Relaxed point defects in NSF (R-3)

Each is one defect in a periodic cell, named by the atoms that it adds and removes. Nearby atoms may have rearranged, and its site needn't be the most stable one. Unless it was free, the lattice is the bulk crystal's, which may come from another functional.

One interstitial H atom (F24HN24S24, charge +1), loosely relaxed in r2SCAN+rVV10:
73
Lattice="-5.0342 -8.7195 0 5.0342 -8.7195 0 0 -5.813 12.2099" pbc="T T T"
N -0.976 -12.785 0.043
N 1.534 -11.906 0.03
N -0.484 -10.173 0.042
S -0.991 -7.084 0.182
S 1.633 -6.067 0.162
S -0.559 -4.297 0.195
F 3.472 -8.234 1.09
F -3.747 -7.43 1.212
F 0.592 -1.703 1.198
F -1.046 -7.253 1.838
F 1.824 -6.108 1.815
F -0.654 -4.133 1.846
S 3.526 -8.268 2.722
S 1.184 -16.253 2.84
S -4.566 -10.274 2.819
N -0.375 -15.924 3.041
N 0.566 -12.951 2.986
N -1.561 -11.396 2.957
N 3.988 -9.777 2.974
N -3.532 -9.08 3.087
S -1.026 -12.888 3.204
N 0.818 -10.389 3.234
S 1.612 -11.851 3.34
S -0.819 -10.076 3.333
H 1.4 -9.552 3.335
F 0.665 -7.718 4.247
F -1.775 -5.479 4.231
F 1.144 -4.466 4.205
F -1.104 -12.987 4.818
F 1.739 -11.926 4.946
F -0.945 -10.008 4.935
S -3.977 -13.318 5.85
S 3.442 -14.266 5.877
S 0.561 -7.378 5.92
N -0.979 -7.012 6.05
N 1.52 -6.12 6.042
N 0.495 -18.896 6.134
N -1.515 -17.16 6.08
N 0.987 -16.286 6.139
N -0.504 -4.402 6.102
S -0.552 -15.905 6.326
S 3.961 -9.955 6.337
S 1.576 -17.747 6.399
F 0.602 -13.301 7.255
F -1.8 -11.332 7.3
F 1.104 -10.264 7.252
F -1.189 -18.772 7.971
F 1.676 -17.766 8.036
F -0.65 -15.76 7.957
S 0.554 -13.165 8.906
S -1.608 -11.356 8.946
S 1.04 -10.389 8.908
N 3.544 -14.26 9.117
N -4.021 -13.381 9.125
N -0.982 -12.813 9.142
N 1.51 -11.899 9.116
N -0.53 -10.196 9.146
N 0.526 -7.27 9.123
S 4.513 -13.005 9.336
S -1.045 -7.055 9.348
S -3.419 -14.844 9.352
F 0.619 -19.103 10.379
F -1.704 -17.127 10.371
F 1.153 -16.076 10.375
F -0.596 -21.566 10.975
F 3.903 -15.9 10.992
F -3.268 -14.864 10.996
S 0.556 -18.971 12.008
S -1.572 -17.132 12.002
S 1.084 -16.207 12.005
N 0.583 -13.06 12.155
N -1.487 -11.396 12.199
N 0.987 -10.431 12.199

One interstitial H atom (F24HN24S24, charge -1), loosely relaxed in r2SCAN+rVV10:
73
Lattice="-5.0342 -8.7195 0 5.0342 -8.7195 0 0 -5.813 12.2099" pbc="T T T"
N -0.912 -12.802 0.005
N 1.572 -11.891 0.019
N -0.468 -10.189 0
S -0.958 -7.088 0.088
S 1.696 -6.152 0.128
S -0.418 -4.303 0.104
F -4.4 -10.291 1.227
F 3.226 -8.436 1.232
F 1.145 -15.975 1.341
F -1.038 -7.362 1.692
F -0.408 -4.06 1.714
F 1.758 -6.141 1.776
S -4.506 -10.222 2.872
S 3.376 -8.454 2.883
S 0.983 -16.154 2.972
N 0.414 -13.048 2.99
N -1.582 -11.306 3.043
N -0.608 -16 3.109
N 0.918 -10.449 3.054
N 4.013 -9.907 3.08
S 1.533 -11.925 3.182
N -3.583 -8.949 3.159
S -1.144 -12.826 3.257
S -0.602 -10.072 3.338
F -1.972 -5.382 3.312
F 0.333 -7.54 4.313
H -1.767 -5.462 4.281
F 1 -4.331 4.36
F 1.809 -11.988 4.803
F -1.198 -12.959 4.894
F -0.646 -10.063 4.981
S 0.459 -7.375 6.023
N 1.478 -6.13 6.036
N -1.48 -17.243 6.099
N 0.985 -16.249 6.124
S -4.006 -13.305 6.053
N 0.606 -18.874 6.165
S 3.405 -14.214 6.155
S -0.571 -15.951 6.303
S -0.971 -18.736 6.358
S -3.383 -8.961 6.362
N -0.981 -7.024 6.498
N -0.441 -4.344 6.519
F 0.512 -13.228 7.161
F 1.198 -10.258 7.227
F -1.748 -11.307 7.337
F -0.661 -15.755 7.947
F -1.081 -18.819 8.008
F 1.807 -17.68 8.007
S 0.609 -13.173 8.799
S 1.148 -10.414 8.864
N 1.596 -11.94 9.023
S -1.515 -11.347 8.963
N -0.412 -10.203 9.136
N -0.906 -12.807 9.156
N 0.647 -7.276 9.243
N 3.656 -14.268 9.301
N -3.9 -13.395 9.278
S 4.626 -13.016 9.436
S -0.93 -7.071 9.417
S -3.315 -14.853 9.511
F 0.695 -19.083 10.352
F -1.71 -17.157 10.357
F 1.207 -16.072 10.354
F -0.465 -21.524 11.098
F -1.054 -7.27 11.073
F -3.226 -14.893 11.185
S 0.626 -18.972 11.996
S -1.539 -17.162 11.999
S 1.104 -16.198 11.994
N 0.616 -13.102 12.064
N 1.111 -10.503 12.061
N -1.398 -11.372 12.184

One interstitial H atom (F24HN24S24, atomic moments summing to 0.7 μB), loosely relaxed in r2SCAN+rVV10:
73
Lattice="-5.0342 -8.7195 0 5.0342 -8.7195 0 0 -5.813 12.2099" pbc="T T T"
N -0.924 -12.807 0.008
N 1.566 -11.889 0.022
N -1.409 -5.558 0.002
S -0.964 -7.086 0.104
S 1.688 -6.14 0.124
S -0.431 -4.299 0.115
F -4.382 -10.295 1.214
F 3.251 -8.416 1.208
F 1.171 -16.005 1.318
F -1.022 -7.368 1.714
F -0.407 -4.045 1.73
F 1.758 -6.131 1.775
S 0.996 -16.181 2.943
S -4.5 -10.231 2.854
S 3.388 -8.442 2.852
N 0.445 -13.033 2.985
N 0.942 -10.428 3.046
N -0.587 -15.997 3.098
N -1.563 -11.304 3.066
N 4.022 -9.895 3.057
S -1.115 -12.828 3.238
S 1.557 -11.896 3.159
N -3.568 -8.969 3.159
S -0.587 -10.064 3.31
F -1.927 -5.418 3.303
H -1.969 -5.496 4.242
F 0.558 -7.406 4.337
F 1.022 -4.474 4.375
F 1.849 -11.994 4.786
F -1.184 -12.987 4.882
F -0.606 -9.969 4.959
S -3.992 -13.285 6.024
S 0.556 -7.348 5.991
N 0.538 -18.893 6.127
N -1.494 -17.175 6.12
N 1.003 -16.281 6.129
N 1.505 -6.082 6.232
S -0.535 -15.916 6.342
S 3.417 -14.263 6.266
S 4.003 -9.964 6.35
S -3.412 -9.024 6.335
N -0.979 -7.033 6.277
N -0.515 -4.36 6.331
F 0.593 -13.299 7.221
F 1.174 -10.256 7.245
F -1.745 -11.325 7.301
F -1.122 -18.817 7.991
F 1.798 -17.749 7.975
F -0.599 -15.774 7.984
S 0.59 -13.169 8.872
S -1.547 -11.346 8.939
S 1.112 -10.403 8.89
N -0.939 -12.809 9.14
N 1.567 -11.922 9.069
N -0.455 -10.199 9.132
N 3.616 -14.261 9.324
N -3.953 -13.383 9.253
N 0.587 -7.274 9.251
S -3.357 -14.847 9.469
S 4.588 -13.01 9.52
S -0.977 -7.065 9.506
F -1.703 -17.157 10.346
F 0.696 -19.123 10.373
F 1.212 -16.069 10.363
F -3.186 -14.877 11.109
F -1.052 -7.211 11.144
F -0.457 -21.592 11.163
S 0.619 -18.97 12.016
S -1.547 -17.169 11.989
S 1.099 -16.192 12.005
N 0.609 -13.093 12.064
N 1.095 -10.494 12.061
N -0.475 -16.006 12.206

C in place of one N atom (CF24N23S24, charge -1), loosely relaxed in r2SCAN+rVV10:
72
Lattice="-5.0342 -8.7195 0 5.0342 -8.7195 0 0 -5.813 12.2099" pbc="T T T"
N -0.948 -12.767 0.099
N 1.524 -11.812 0.082
N -0.547 -10.146 0.064
S -1.002 -7.112 0.116
N 1.065 -4.7 0.102
S 1.671 -6.176 0.216
S -0.478 -4.35 0.328
F -3.683 -7.214 0.465
F 3.468 -8.548 0.928
F 0.527 -2.114 1.289
F -1.094 -7.319 1.735
F 1.84 -6.285 1.853
F -0.602 -4.426 1.965
S 0.916 -15.393 2.067
S 3.759 -8.552 2.661
C 0.382 -16.787 2.782
N -1.587 -11.304 3.119
S -4.521 -10.475 3.073
N 0.873 -10.313 3.056
N 3.943 -10.055 3.133
N -3.802 -9.116 3.159
S -0.671 -10.009 3.308
N 0.497 -12.904 3.392
S 1.555 -11.717 3.392
S -1.075 -12.771 3.461
F 0.625 -7.468 4.227
F 1.094 -4.542 4.245
F -1.865 -5.469 4.272
F 1.822 -11.565 5.015
F -0.692 -9.866 4.962
F -1.304 -12.807 5.11
S 3.388 -14.266 5.892
S 0.519 -7.359 5.863
S 1.004 -4.6 5.886
N 0.978 -16.297 6.048
N -1.528 -17.159 6.098
N -1.024 -7.007 6.058
N 1.47 -6.105 6.141
N -0.561 -4.394 6.112
S -0.551 -15.908 6.23
N 0.471 -18.893 6.286
S -3.459 -9.023 6.345
S 3.944 -9.932 6.452
F 0.61 -13.208 7.275
F -1.835 -11.266 7.39
F 1.095 -10.18 7.371
F -0.621 -15.653 7.87
F 1.802 -17.643 7.985
F -1.221 -18.632 8.106
S 0.549 -13.127 8.925
S -1.621 -11.328 9.027
S 1.023 -10.353 9.013
N 0.506 -7.279 9.033
N 3.529 -14.271 9.084
N -4.034 -13.394 9.11
N -0.986 -12.787 9.167
N 1.497 -11.865 9.183
N -0.546 -10.172 9.245
S -3.436 -14.866 9.3
S 4.497 -13.01 9.28
S -1.056 -7.065 9.314
F 0.636 -19.006 10.399
F -1.741 -17.161 10.415
F 1.16 -15.957 10.448
F -3.278 -14.941 10.922
F 4.365 -12.777 10.884
F -1.091 -7.209 10.939
S 0.592 -18.9 12.05
S -1.599 -17.14 12.066
S 1.035 -16.119 12.093
N 0.586 -13.116 12.132
N -1.426 -11.397 12.152

C in place of one N atom (CF24N23S24, charge +1), loosely relaxed in r2SCAN+rVV10:
72
Lattice="-5.0342 -8.7195 0 5.0342 -8.7195 0 0 -5.813 12.2099" pbc="T T T"
N -0.426 -10.147 0.005
N 1.097 -4.62 0.127
S -0.807 -7.141 0.169
S 1.794 -6.053 0.159
S -0.468 -4.359 0.304
F -3.373 -7.434 0.799
F 3.415 -8.543 1.269
F 0.517 -1.986 1.452
F -0.866 -7.288 1.804
F 2.1 -6.216 1.801
S 0.784 -15.351 1.877
F -0.61 -4.318 1.962
C 0.342 -16.732 2.776
S 3.503 -8.611 2.877
S -4.635 -10.497 3.042
N 0.85 -10.528 3.038
N -3.901 -8.999 2.966
N -1.717 -11.214 3.16
N 3.894 -10.082 3.242
N 0.17 -13.066 3.267
S 1.367 -12.007 3.344
S -0.64 -10.039 3.33
S -1.375 -12.737 3.485
F 0.628 -7.468 4.291
F -1.923 -5.523 4.314
F 0.986 -4.413 4.309
F 1.623 -11.933 4.956
F -0.617 -9.895 4.962
F -1.425 -12.747 5.121
S 0.507 -7.321 5.937
N 0.476 -18.829 5.989
N -1.518 -17.088 5.981
S 3.324 -14.278 5.956
S 0.915 -4.536 5.967
N 0.996 -16.223 6.09
N -1.04 -7 6.129
N 1.426 -6.031 6.173
N -0.66 -4.376 6.174
S -0.54 -15.844 6.264
S 3.941 -9.886 6.272
S -3.454 -8.979 6.28
F 0.583 -13.256 7.289
F 1.146 -10.208 7.306
F -1.81 -11.289 7.38
F -1.12 -18.67 7.9
F 1.705 -17.772 7.907
F -0.683 -15.713 7.887
S 0.561 -13.126 8.937
S 1.067 -10.358 8.95
S -1.586 -11.308 9.011
N 1.53 -11.87 9.148
N 0.535 -7.244 9.127
N 3.546 -14.248 9.226
N -4.023 -13.348 9.154
N -0.968 -12.771 9.202
N -0.499 -10.153 9.194
S -3.41 -14.814 9.329
S 4.516 -12.996 9.415
S -1.025 -7.046 9.405
F 0.58 -19.018 10.246
F -1.686 -17.064 10.342
F 1.212 -15.995 10.344
F -3.202 -14.861 10.966
F -0.529 -21.57 11.076
F -1.06 -7.198 11.056
S 0.583 -18.923 11.882
S -1.532 -17.086 11.977
S 1.139 -16.173 11.974
N 1.577 -17.704 12.13
N 0.768 -13.059 12.131
N -0.935 -18.556 12.189
N -1.345 -11.456 12.186

C in place of one N atom (CF24N23S24, atomic moments summing to 0.6 μB), loosely relaxed in r2SCAN+rVV10:
72
Lattice="-5.0342 -8.7195 0 5.0342 -8.7195 0 0 -5.813 12.2099" pbc="T T T"
N 1.544 -11.855 0.017
N -0.499 -10.147 0.043
N -0.951 -12.761 0.054
S -0.942 -7.139 0.124
N 1.058 -4.682 0.108
S 1.701 -6.138 0.212
S -0.497 -4.374 0.303
F -3.589 -7.361 0.58
F 3.444 -8.548 1.158
F 0.513 -2.051 1.36
F -1.065 -7.313 1.75
F 1.909 -6.262 1.85
F -0.636 -4.39 1.947
S 0.824 -15.383 1.959
C 0.37 -16.783 2.768
S 3.657 -8.601 2.804
S -4.523 -10.478 3.014
N -3.807 -9.072 3.041
N -1.61 -11.251 3.126
N 0.899 -10.386 3.069
N 3.954 -10.087 3.212
N 0.395 -12.968 3.339
S -0.626 -10.003 3.321
S 1.506 -11.829 3.388
S -1.168 -12.741 3.465
F 0.635 -7.463 4.244
F -1.89 -5.481 4.273
F 1.069 -4.49 4.256
F 1.762 -11.716 5.007
F -0.652 -9.864 4.965
F -1.337 -12.766 5.106
S 3.368 -14.259 5.902
S 0.515 -7.336 5.885
S 0.975 -4.57 5.906
N -1.522 -17.119 6.092
N 0.982 -16.254 6.077
N -1.031 -6.994 6.071
N -0.593 -4.374 6.117
N 0.48 -18.859 6.161
N 1.455 -6.071 6.151
S 1.58 -17.712 6.333
S -0.548 -15.867 6.277
S 3.95 -9.909 6.388
F 0.607 -13.209 7.27
F -1.823 -11.258 7.376
F 1.123 -10.179 7.359
F -0.622 -15.668 7.912
F -1.166 -18.668 8.032
F 1.751 -17.684 7.971
S 0.554 -13.125 8.918
S -1.612 -11.317 9.011
S 1.04 -10.349 8.999
N 3.529 -14.259 9.125
N -4.036 -13.382 9.127
N 0.502 -7.268 9.066
N -0.981 -12.778 9.162
N 1.506 -11.865 9.175
N -0.531 -10.165 9.228
S -3.432 -14.854 9.296
S 4.499 -13.003 9.325
S -1.058 -7.055 9.347
F 0.603 -19.021 10.336
F -1.713 -17.128 10.387
F 1.179 -15.981 10.41
F -3.241 -14.924 10.924
F -0.627 -21.536 10.957
F -1.089 -7.178 10.989
S 0.578 -18.912 11.977
S -1.571 -17.118 12.028
S 1.076 -16.151 12.047
N 0.642 -13.109 12.148
N -1.415 -11.436 12.143

Ga in place of one S atom (F24GaN24S23, charge -3), loosely relaxed in r2SCAN+rVV10:
72
Lattice="-5.0342 -8.7195 0 5.0342 -8.7195 0 0 -5.813 12.2099" pbc="T T T"
N 1.538 -11.82 0.008
N 1.029 -4.596 0.093
S -1.034 -6.986 0.157
S -0.512 -4.223 0.242
S 1.614 -6.062 0.325
F 1.039 -15.96 1.199
F 0.623 -1.676 1.16
F 3.126 -8.494 1.307
F -1.194 -7.128 1.789
F -0.636 -4.122 1.88
F 1.615 -6.155 1.959
N -1.439 -11.179 2.543
N 0.435 -13.097 2.773
S -4.395 -10.221 2.842
S 0.956 -16.138 2.872
S -0.455 -10.064 3.023
N -3.519 -8.911 2.99
S 3.41 -8.542 2.978
N -0.607 -16.045 3.1
N 1.073 -10.537 3.118
N 4.126 -9.958 3.089
S -1.189 -12.744 3.17
S 1.542 -12.082 3.169
F 0.687 -7.532 4.34
F -1.736 -5.749 4.266
F 1.117 -4.539 4.309
F -0.759 -9.899 4.68
F 1.71 -12.195 4.867
F -0.929 -14.226 5.534
S -1.637 -5.699 5.916
N -1.673 -17.207 5.989
N 1.209 -16.252 6.006
S 0.59 -7.429 5.988
S 0.999 -4.642 5.957
N 0.467 -18.829 6.115
N -0.588 -4.505 6.119
S 3.898 -9.895 6.215
S -3.404 -8.982 6.189
N -0.952 -7.12 6.194
N 1.491 -6.128 6.23
Ga -0.56 -15.742 6.412
F -1.606 -11.289 7.22
F 1.155 -10.41 7.272
F 0.76 -13.235 7.415
F -1.251 -18.851 8.007
F 1.949 -17.84 7.976
F -0.722 -15.303 8.174
S -1.557 -11.206 8.846
S 1.124 -10.377 8.907
S 0.519 -13.122 9.017
N 3.505 -14.262 9.136
N -4.101 -13.292 9.14
N -0.449 -10.089 9.11
N -1.003 -12.682 9.157
N 0.551 -7.192 9.179
S 4.425 -12.965 9.329
N 1.507 -11.869 9.295
S -1.03 -7.039 9.349
S -3.44 -14.728 9.392
F 1.194 -16.174 10.194
F 0.709 -19.149 10.412
F -1.881 -17.002 10.394
F 3.897 -15.895 11.007
F 4.329 -12.806 10.98
F -3.33 -14.69 11.051
S 1.105 -16.143 11.859
S -1.564 -17.031 12.041
S 0.564 -18.891 12.054
N -0.972 -18.506 12.148
N -0.44 -15.889 12.098
N 0.536 -13.007 12.196
N -1.472 -11.278 12.162

Ga in place of one S atom (F24GaN24S23, charge -1), loosely relaxed in r2SCAN+rVV10:
72
Lattice="-5.0342 -8.7195 0 5.0342 -8.7195 0 0 -5.813 12.2099" pbc="T T T"
N 1.562 -11.876 0.048
N -0.438 -10.137 0.018
N 0.516 -7.216 0.107
N 0.976 -4.599 0.077
S -1.068 -7.014 0.18
S -0.568 -4.235 0.193
S 1.567 -6.051 0.392
F 0.518 -1.593 1.158
F 0.763 -15.836 1.592
F 3.226 -8.117 1.618
F -1.325 -7.162 1.802
F -0.737 -4.078 1.827
F 1.556 -6.014 2.036
S -4.533 -10.263 2.824
N -1.504 -11.446 2.861
N 0.523 -13.154 3.021
S -1.057 -12.957 3.101
N 0.979 -10.544 3.071
N 4.005 -9.943 3.091
N -3.583 -9.008 3.063
S 0.976 -16.221 3.187
S -0.574 -10.197 3.224
S 3.356 -8.5 3.234
S 1.588 -11.997 3.317
N -0.582 -16.093 3.677
F 0.325 -7.736 4.052
F 0.951 -4.363 4.168
F -1.794 -5.641 4.327
F -1.289 -13.105 4.718
F -0.728 -10.167 4.849
F 1.653 -12.047 4.954
S 0.523 -7.532 5.706
N 1.493 -6.273 5.688
S 1.044 -4.745 5.779
N 3.291 -8.78 5.917
N 1.21 -16.343 5.975
Ga -0.623 -16.016 5.995
S -1.604 -5.727 5.972
N 0.52 -18.944 6.118
N -0.96 -7.178 6.142
N -0.489 -4.601 6.197
S 3.955 -10.107 6.329
S -3.386 -9.068 6.285
F -1.134 -14.586 6.911
F -1.587 -11.322 7.3
F 1.211 -10.337 7.381
F 0.971 -13.163 7.454
F 1.767 -17.802 8.02
F -1.105 -18.739 8.072
S -1.482 -11.295 8.926
S 1.156 -10.325 9.016
N 3.619 -14.237 9.138
N -3.948 -13.338 9.087
S 0.695 -13.083 9.058
N 0.621 -7.221 9.07
N -0.849 -12.749 9.186
N -0.433 -10.128 9.2
S -3.332 -14.795 9.306
S 4.583 -12.971 9.292
S -0.949 -7.029 9.323
N 1.619 -11.803 9.383
F 0.722 -19.043 10.343
F -1.641 -17.018 10.315
F 1.263 -16.019 10.412
F -0.508 -21.49 10.942
F -3.21 -14.806 10.966
F -1.002 -7.183 10.973
S 0.596 -18.935 11.966
S -1.527 -17.085 11.953
S 1.137 -16.169 12.046
N -1.508 -11.317 12.144
N -0.942 -18.558 12.151

Ga in place of one S atom (F24GaN24S23, charge +1), loosely relaxed in r2SCAN+rVV10:
72
Lattice="-5.0342 -8.7195 0 5.0342 -8.7195 0 0 -5.813 12.2099" pbc="T T T"
N -1.477 -5.576 0.028
N 1.025 -4.682 0.021
N -0.98 -12.837 0.067
N -0.546 -10.22 0.134
S -1.022 -7.093 0.227
S 1.634 -6.148 0.183
S -0.511 -4.321 0.26
F 3.385 -8.486 0.983
F -3.736 -7.265 1.22
F 0.669 -1.822 1.177
F 1.819 -6.219 1.823
F -1.038 -7.251 1.863
F -0.567 -4.214 1.905
S 3.441 -8.464 2.63
S 1.054 -16.247 2.826
S -4.506 -10.304 2.798
N -0.525 -16.035 2.892
N 4.029 -9.925 2.923
N 0.637 -13.148 2.954
S -0.907 -12.96 2.981
N 1.031 -10.527 3.037
N -3.536 -9.047 3
N -1.433 -11.505 3.14
S 1.72 -11.948 3.213
S -0.485 -10.178 3.341
F 1.345 -4.619 4.04
F -1.474 -5.759 4.299
F 0.996 -7.709 4.484
F 1.838 -12.108 4.819
F -0.561 -10.127 4.952
F -1.037 -13.425 5.189
S -3.699 -13.229 5.671
N -1.419 -17.261 5.801
N -0.282 -16.423 5.874
S -1.245 -5.609 5.919
N -3.117 -14.709 6.05
N -0.21 -4.391 5.978
N 0.552 -18.712 6.11
S 0.999 -7.328 6.078
S 3.95 -10.01 6.201
S 1.083 -17.231 6.256
N -0.534 -6.978 6.291
Ga -0.972 -14.738 6.489
F 0.534 -13.747 7.138
F 1.039 -10.315 7.213
F -1.792 -11.203 7.438
F -1.232 -18.89 7.932
F 1.261 -17.002 7.919
F -1.417 -15.191 8.149
S 1.121 -10.366 8.836
N 1.516 -11.941 8.992
S -1.569 -11.179 9.047
N 3.579 -14.27 9.091
S 0.498 -13.119 9.127
N -1.001 -12.689 9.226
N -0.403 -10.117 9.241
N -4.007 -13.33 9.337
S 4.507 -12.985 9.307
N 0.604 -7.223 9.329
S -0.984 -7.057 9.34
S -3.453 -14.764 9.809
F 0.474 -18.989 10.265
F 1.008 -15.992 10.409
F -1.906 -17.132 10.533
F 4.224 -12.682 10.908
F 3.738 -15.954 10.951
F -3.77 -14.727 11.417
S 0.539 -18.98 11.896
S 1.022 -16.204 12.022
S -1.627 -17.187 12.139
N 1.497 -17.725 12.159
N 0.544 -13.105 12.152

Ga in place of one S atom (F24GaN24S23, charge +3), loosely relaxed in r2SCAN+rVV10:
72
Lattice="-5.0342 -8.7195 0 5.0342 -8.7195 0 0 -5.813 12.2099" pbc="T T T"
N 0.696 -7.357 0.082
N -0.936 -12.919 0.23
N 1.056 -4.712 0.16
S -0.497 -4.387 0.181
S -0.876 -7.214 0.266
S 1.733 -6.16 0.297
F -3.649 -7.661 0.808
F 3.227 -8.818 1.248
F 0.496 -1.88 1.486
F -0.873 -4.261 1.75
F -1.021 -7.098 1.885
F 1.953 -6.228 1.911
S 1.191 -16.189 2.423
N -0.374 -15.94 2.526
S 3.552 -8.339 2.772
N 0.669 -12.956 3.027
S -0.874 -12.771 2.952
N -1.425 -11.318 3.022
N 1.047 -10.329 3.009
S -4.393 -10.15 3.043
N -3.392 -8.917 2.958
S -0.49 -9.977 3.182
S 1.715 -11.738 3.32
N 4.18 -9.684 3.398
F 0.931 -4.567 3.68
F -1.899 -5.607 4.194
F 0.954 -7.397 4.408
F -0.671 -9.811 4.788
F 1.681 -11.804 4.946
F -1.064 -12.994 5.202
S 0.924 -4.148 5.235
N -0.004 -15.522 5.388
N 1.074 -15.613 5.647
N -0.596 -4.073 5.629
S 3.495 -14.083 5.764
N -3.436 -14.21 5.877
S 0.827 -6.922 5.96
N -0.724 -6.687 6.115
N 0.458 -18.415 6.184
S -1.06 -18.436 6.296
Ga -1.673 -13.735 6.725
S -3.189 -9.644 6.782
F 0.266 -13.29 7.384
F 0.911 -10.296 7.421
F -2.3 -12.199 7.49
F -1.515 -15.269 7.564
F -1.379 -18.465 7.854
F 1.673 -18.366 8.354
S 0.934 -10.463 9.022
N 3.576 -14.334 9.063
S 0.66 -13.27 9.137
N 0.404 -7.519 9.112
N 1.518 -11.946 9.195
N -0.694 -10.436 9.233
S -1.152 -7.174 9.223
S 4.611 -13.201 9.516
N -3.944 -13.71 9.551
N -0.836 -13.056 9.639
S -3.512 -15.24 9.698
S -1.569 -11.65 9.657
F 0.972 -16.281 10.19
F 0.472 -19.403 10.479
F -1.84 -17.476 10.506
F 3.642 -16.119 10.832
F 4.272 -13.087 11.113
F -3.684 -15.493 11.305
S 1.049 -16.338 11.835
S 0.578 -19.109 12.093
N 1.541 -17.837 12.092
S -1.594 -17.296 12.116
N -1.367 -11.535 12.051
N -0.507 -16.134 12.182

Ga in place of one S atom (F24GaN24S23, charge -2, atomic moments summing to 0.7 μB), loosely relaxed in r2SCAN+rVV10:
72
Lattice="-5.0342 -8.7195 0 5.0342 -8.7195 0 0 -5.813 12.2099" pbc="T T T"
N -0.501 -10.156 0.004
N 0.986 -4.636 0.011
S -1.062 -7.04 0.179
S 1.589 -6.101 0.221
S -0.548 -4.273 0.222
F 1.119 -16.035 1.22
F 0.597 -1.753 1.187
F 3.194 -8.424 1.253
F -1.158 -7.186 1.818
F 1.709 -6.132 1.864
F -0.63 -4.177 1.865
S 1.025 -16.227 2.894
S -4.491 -10.285 2.864
S 3.416 -8.478 2.927
N 0.504 -13.142 2.966
N -1.517 -11.365 2.978
N 1.007 -10.539 2.998
N -3.539 -9.024 3.021
N -0.541 -16.043 3.097
N 4.043 -9.937 3.057
S -1.098 -12.928 3.16
S 1.587 -12.019 3.227
S -0.526 -10.157 3.25
F -1.761 -5.676 4.247
F 0.683 -7.558 4.315
F 1.18 -4.525 4.279
F 1.705 -12.023 4.876
F -0.533 -10.077 4.902
F -0.929 -14.125 5.501
N -1.682 -17.139 5.922
N 1.203 -16.193 5.922
S -1.621 -5.675 5.902
S 1.02 -4.626 5.935
S 0.604 -7.413 5.97
N 0.453 -18.764 6.074
N -0.561 -4.48 6.085
S 3.885 -9.823 6.191
S -3.415 -8.921 6.156
N -0.944 -7.097 6.155
N 1.509 -6.118 6.198
Ga -0.563 -15.681 6.348
F -1.66 -11.248 7.224
F 1.14 -10.364 7.282
F 0.748 -13.179 7.371
F 1.887 -17.732 7.93
F -1.253 -18.728 7.97
F -0.703 -15.267 8.116
S -1.582 -11.198 8.853
S 1.097 -10.357 8.917
S 0.505 -13.104 8.976
N 3.498 -14.258 9.111
N -4.1 -13.301 9.124
N -1.02 -12.676 9.125
N -0.478 -10.078 9.116
N 0.531 -7.201 9.149
S 4.423 -12.967 9.296
N 1.488 -11.853 9.283
S -1.046 -7.039 9.335
S -3.447 -14.743 9.351
F 0.612 -19.087 10.329
F 1.144 -16.065 10.343
F -1.805 -17.056 10.371
F 4.33 -12.784 10.949
F 3.88 -15.884 10.994
F -3.3 -14.739 11.01
S 0.533 -18.95 11.96
S -1.6 -17.104 11.996
S 1.066 -16.187 11.975
N -0.999 -18.572 12.175
N 1.504 -17.704 12.202
N 0.51 -13.06 12.184
N -1.509 -11.339 12.18

Ga in place of one S atom (F24GaN24S23, atomic moments summing to 0.7 μB), loosely relaxed in r2SCAN+rVV10:
72
Lattice="-5.0342 -8.7195 0 5.0342 -8.7195 0 0 -5.813 12.2099" pbc="T T T"
N -0.522 -10.129 -0.001
N 0.986 -4.612 0.036
S -1.048 -7.03 0.207
S 1.597 -6.073 0.235
S -0.556 -4.259 0.231
F 0.519 -1.695 1.041
F 3.243 -8.432 1.129
F -3.839 -7.252 1.119
F -1.131 -7.159 1.854
F 1.734 -6.124 1.888
F -0.628 -4.137 1.881
S -4.479 -10.262 2.686
S 1.078 -16.21 2.75
S 3.46 -8.435 2.766
N -0.491 -16.005 2.94
N -1.475 -11.377 2.932
N -3.504 -9.019 2.855
N 0.599 -13.103 2.956
N 1.023 -10.48 3
N 4.068 -9.894 2.986
S -1.011 -12.928 3.056
S 1.648 -11.944 3.193
S -0.525 -10.136 3.182
F 0.673 -7.565 4.27
F -1.587 -5.555 4.267
F 1.33 -4.622 4.386
F 1.827 -11.962 4.86
F -0.592 -9.996 4.862
F -1.123 -13.87 5.629
N 0.646 -16.639 5.76
N -0.73 -17.002 5.865
S 0.53 -7.549 5.892
S -1.516 -5.606 5.891
S -3.856 -13.453 5.991
N 0.545 -19.074 6.129
N -0.957 -7.096 6.106
S -3.444 -9.078 6.193
N 1.583 -6.334 6.218
N -0.371 -4.54 6.197
S -0.932 -18.571 6.314
Ga -1.459 -15.363 6.522
F -1.641 -11.219 7.232
F 0.761 -13.271 7.43
F 1.229 -10.22 7.369
F 1.797 -17.755 7.9
F -1.152 -18.433 7.982
F -0.979 -15.325 8.217
S -1.578 -11.213 8.882
S 0.528 -13.095 9.038
S 1.078 -10.322 9.022
N 3.461 -14.212 9.12
N -1.006 -12.679 9.143
N -4.121 -13.286 9.215
N -0.497 -10.073 9.16
N 0.471 -7.181 9.224
S 4.396 -12.933 9.343
N 1.493 -11.83 9.294
S -1.111 -7.001 9.384
S -3.514 -14.732 9.526
F 0.592 -19.048 10.271
F 1.084 -16.047 10.295
F -1.883 -16.993 10.387
F 3.784 -15.82 11.02
F 4.261 -12.736 10.968
F -3.484 -14.729 11.165
S 0.525 -18.92 11.911
S 1.038 -16.154 11.936
S -1.619 -17.084 12.009
N -1.01 -18.552 12.13
N 1.489 -17.671 12.157
N 0.522 -13.039 12.199
N -1.508 -11.33 12.202
